Relaxed structures: amorphous Al57La22Hf21 oxynitride with 20% N

A learned potential made each cell by melting and quenching, and DFT then relaxed it at 0 K.

A cell of the glass, with its volume free (Al23Hf8La9N12O46), relaxed in r2SCAN+rVV10:
98
Lattice="10.8858 0 0 0 10.8858 0 0 0 10.8858" pbc="T T T"
La 0.145 7.645 0.055
La 7.011 9.526 0.494
O 9.188 0.09 0.557
O 1.931 3.201 0.565
O 2.693 7.997 0.67
O 8.821 8.126 0.684
Hf 8.358 4.532 0.945
Hf 2.678 10.092 0.961
O 0.72 9.64 1.199
O 3.837 1.263 1.295
Al 3.809 6.822 1.381
O 6.474 3.685 1.476
O 10.178 3.646 1.7
Hf 5.849 1.786 1.866
Al 0.894 2.894 1.966
O 5.225 7.727 2.035
O 1.128 1.111 2.125
O 5.889 10.5 2.238
Hf 10.271 10.768 2.263
N 10.842 6.908 2.441
N 8.113 5.77 2.548
O 3.222 5.731 2.562
Hf 8.999 7.641 2.703
O 8.378 9.747 2.823
N 3.207 9.967 2.896
O 7.48 1.474 3.021
Al 4.83 9.122 3.127
La 5.825 5.582 3.32
Hf 3.018 1.092 3.367
N 1.544 3.265 3.645
La 1.696 7.974 3.657
Al 7.102 10.649 3.7
O 10.022 1.393 3.806
N 4.747 2.021 3.78
O 10.809 9.596 3.789
La 10.235 5.074 3.941
Al 2.617 4.775 3.969
Al 8.436 1.913 4.423
O 4.11 7.861 4.478
O 5.911 9.612 4.476
Al 0.605 1.919 4.58
O 4.143 4.561 4.808
O 1.522 5.854 4.873
N 9.078 7.594 4.857
N 1.931 0.719 5.138
O 7.757 0.5 5.298
N 8.721 3.46 5.318
Al 10.153 9.026 5.304
Al 4.613 2.958 5.369
O 6.89 5.811 5.37
Al 4.931 8.813 5.691
Al 7.747 7.25 6.036
Al 7.241 4.249 6.085
O 0.334 2.458 6.303
N 0.858 8.642 6.277
Al 2.035 10.077 6.308
O 6.015 3.042 6.406
O 3.812 9.862 6.545
O 6.26 8.185 6.625
Al 1.934 1.777 6.663
O 3.377 2.752 6.738
O 9.523 9.941 6.713
Al 9.626 3.038 6.885
Al 8.172 0.165 6.99
La 1.905 6.525 7.264
O 1.853 0.366 7.746
O 8.634 1.761 7.705
O 7.634 4.729 7.703
O 10.141 4.412 7.847
N 8.498 7.629 7.801
Al 10.294 8.563 7.813
Al 7.004 8.634 8.177
Al 3.61 3.721 8.313
O 2.067 4.46 8.514
O 4.916 4.923 8.476
O 10.861 6.942 8.543
N 7.215 10.453 8.513
La 4.418 0.062 8.642
O 2.991 8.015 8.605
Hf 8.951 5.84 8.723
La 6.495 3.151 9.035
Al 0.843 0.139 9.214
O 10.849 9.541 9.193
O 5.855 7.842 9.326
O 10.656 1.471 9.437
N 4.158 2.343 9.387
Al 5.69 6.063 9.568
Hf 8.649 1.062 9.853
La 0.283 3.721 9.86
Al 3.99 8.015 9.98
O 7.211 5.411 10.151
O 2.214 0.509 10.286
O 8.597 3.008 10.27
O 9.769 5.506 10.57
O 4.363 9.663 10.581
O 4.389 6.36 10.703
Al 3.074 2.044 10.801
O 6.7 1.151 10.855

A cell of the glass, with its volume free (Al23Hf8La9N12O46), relaxed in r2SCAN+rVV10:
98
Lattice="10.7859 0 0 0 10.7859 0 0 0 10.7859" pbc="T T T"
Al 1.601 4.503 0.112
Al 9.239 3.372 0.409
La 1.19 7.624 0.447
Hf 2.426 0.878 0.521
O 7.079 0.448 0.654
O 4.375 1.131 0.656
O 0.076 3.873 0.693
Al 8.456 6.207 0.773
Al 5.453 10.555 0.765
N 6.977 7.226 1.076
N 3.983 7.268 1.235
La 8.483 9.231 1.273
O 2.393 9.792 1.339
O 10.079 0.122 1.57
O 6.246 2.868 1.641
N 1.808 5.539 1.654
Al 7.504 1.659 1.869
O 8.869 2.716 2
Al 0.233 4.802 2.217
O 9.468 5.742 2.236
Al 3.645 8.807 2.191
O 2.113 1.562 2.39
O 10.501 8.299 2.408
N 5.331 9.619 2.405
Al 6.21 7.793 2.654
Hf 3.485 5.967 2.826
O 3.948 3.897 2.883
Al 5.559 3.208 3.173
La 0.781 10.23 3.323
O 7.773 8.21 3.444
O 7.383 0.845 3.465
O 5.475 6.389 3.47
Al 3.077 2.413 3.564
O 0.394 3.866 3.611
Al 5.761 0.09 3.772
Hf 9.505 7.16 3.811
N 2.856 8.139 3.755
O 4.77 1.694 3.854
O 6.692 3.847 4.315
La 9.125 3.042 4.362
O 2.738 5.508 4.807
O 0.373 6.271 4.765
O 10.609 0.977 4.871
Al 1.908 7.09 4.94
O 2.475 0.087 5.142
O 2.255 2.792 5.084
O 10.028 8.665 5.147
Al 1.204 4.407 5.16
Hf 6.516 5.791 5.193
N 5.717 10.03 5.346
N 8.44 6.244 5.524
Hf 3.773 9.368 5.511
La 8.514 10.529 5.644
Al 1.344 1.365 5.777
O 10.531 3.739 5.982
O 5.388 7.368 6.094
Al 9.381 7.541 6.444
O 2.292 7.808 6.489
La 5.603 2.341 6.685
N 5.992 4.695 6.804
N 8.69 1.757 7.078
O 8.241 8.731 7.125
Al 10.199 2.805 7.432
O 1.714 4.745 7.36
Hf 6.094 8.756 7.445
O 4.124 9.722 7.4
O 0.733 10.035 7.417
La 3.99 5.812 7.496
N 1.111 1.937 7.565
Al 1.144 8.396 7.741
O 6.573 10.719 7.835
O 3.954 3.191 7.95
N 10.415 7.259 7.935
Al 2.249 3.2 8.228
Al 0.351 5.544 8.283
La 7.626 5.016 8.44
Al 1.39 0.396 8.52
O 9.974 4.227 8.515
O 4.628 7.748 8.64
Hf 7.89 0.987 8.813
O 6.611 2.623 8.908
O 7.216 7.502 8.958
Al 8.927 8.28 9.027
Al 3.68 9.371 9.076
O 2.099 8.505 9.241
O 2.993 0.244 9.313
O 5.29 5.395 9.709
O 1.347 5.751 9.721
N 9.018 10.043 9.659
O 0.777 0.732 10.141
O 2.44 3.153 10.123
O 9.138 1.97 10.186
O 5.036 9.41 10.313
La 5.007 3.215 10.394
Hf 5.427 7.248 10.509
Al 9.967 0.477 10.649
O 9.46 7.379 10.619
O 8.181 4.688 10.755
